Relaxed crystal structures

Ce3Nd2O9 (I-4m2), relaxed in r2SCAN:
{"group": "I-4m2", "cell": {"a": 3.88, "c": 27.735}, "sites": [["Ce", "2a", 0, 0, 0], ["Ce", "4e", 0, 0, 0.4022], ["Nd", "4e", 0, 0, 0.1928], ["O", "2c", 0, 0.5, 0.25], ["O", "4f", 0, 0.5, 0.0453], ["O", "4f", 0, 0.5, 0.1417], ["O", "4f", 0, 0.5, 0.5526], ["O", "4f", 0, 0.5, 0.6524]]}

Nd3TaO7 (Cmcm), relaxed in r2SCAN:
{"group": "Cmcm", "cell": {"a": 10.981, "b": 7.501, "c": 7.67}, "sites": [["Nd", "4a", 0, 0, 0], ["Nd", "8g", 0.2262, 0.2969, 0.25], ["Ta", "4b", 0, 0.5, 0], ["O", "16h", 0.1259, 0.3134, -0.0351], ["O", "8g", 0.131, 0.0235, 0.25], ["O", "4c", 0, 0.4306, 0.25]]}

Nd3NbO7 (Cmc21), relaxed in r2SCAN:
{"group": "Cmc2_1", "cell": {"a": 10.968, "b": 7.651, "c": 7.613}, "sites": [["Nd", "4a", 0, 0.0435, 0], ["Nd", "8b", 0.2255, 0.2974, 0.2583], ["Nb", "4a", 0, 0.5059, 0.0061], ["O", "8b", 0.1232, 0.3058, -0.0272], ["O", "8b", 0.1331, 0.663, 0.052], ["O", "8b", 0.1322, 0.0236, 0.2591], ["O", "4a", 0, 0.4221, 0.2617]]}

Nd3TaO7 (Cmc21), relaxed in r2SCAN:
{"group": "Cmc2_1", "cell": {"a": 10.972, "b": 7.65, "c": 7.614}, "sites": [["Nd", "4a", 0, 0.0406, 0], ["Nd", "8b", 0.2265, 0.2958, 0.258], ["Ta", "4a", 0, 0.5043, 0.008], ["O", "8b", 0.1228, 0.3063, -0.027], ["O", "8b", 0.1325, 0.6656, 0.0493], ["O", "8b", 0.1321, 0.0231, 0.2585], ["O", "4a", 0, 0.4254, 0.2608]]}

Nd3NbO7 (C2221), relaxed in r2SCAN:
{"group": "C222_1", "cell": {"a": 10.853, "b": 7.778, "c": 7.668}, "sites": [["Nd", "4b", 0, 0.4639, 0.25], ["Nd", "8c", 0.2303, 0.2321, -0.0102], ["Nb", "4b", 0, -0.002, 0.25], ["O", "8c", 0.1208, 0.1999, 0.2712], ["O", "8c", 0.1253, 0.8283, 0.292], ["O", "4a", 0.1296, 0.5, 0], ["O", "4a", 0.137, 0.5, 0.5], ["O", "4a", 0.0605, 0, 0]]}

CeNd2TiO7 (Cmc21), relaxed in r2SCAN:
{"group": "Cmc2_1", "cell": {"a": 11.024, "b": 7.429, "c": 7.343}, "sites": [["Ce", "4a", 0, 0.0608, 0], ["Nd", "8b", 0.2188, 0.3226, 0.2606], ["Ti", "4a", 0, 0.5156, 0.0202], ["O", "8b", 0.1215, 0.2929, -0.0296], ["O", "8b", 0.1393, 0.6491, 0.0678], ["O", "8b", 0.1225, 0.0325, 0.2667], ["O", "4a", 0, 0.4146, 0.272]]}

Nd3TaO7 (C2221), relaxed in r2SCAN:
{"group": "C222_1", "cell": {"a": 10.864, "b": 7.767, "c": 7.665}, "sites": [["Nd", "4b", 0, 0.4665, 0.25], ["Nd", "8c", 0.2311, 0.2326, -0.0088], ["Ta", "4b", 0, -0.0015, 0.25], ["O", "8c", 0.1204, 0.1987, 0.2722], ["O", "8c", 0.1255, 0.8265, 0.2896], ["O", "4a", 0.1296, 0.5, 0], ["O", "4a", 0.1368, 0.5, 0.5], ["O", "4a", 0.058, 0, 0]]}

Nd3TaO7 (C2221), relaxed in PBEsol:
{"group": "C222_1", "cell": {"a": 10.797, "b": 7.728, "c": 7.625}, "sites": [["Nd", "4b", 0, 0.4657, 0.25], ["Nd", "8c", 0.2303, 0.2321, -0.0099], ["Ta", "4b", 0, -0.0012, 0.25], ["O", "8c", 0.1207, 0.2003, 0.2717], ["O", "8c", 0.1262, 0.8265, 0.2914], ["O", "4a", 0.1296, 0.5, 0], ["O", "4a", 0.1365, 0.5, 0.5], ["O", "4a", 0.06, 0, 0]]}
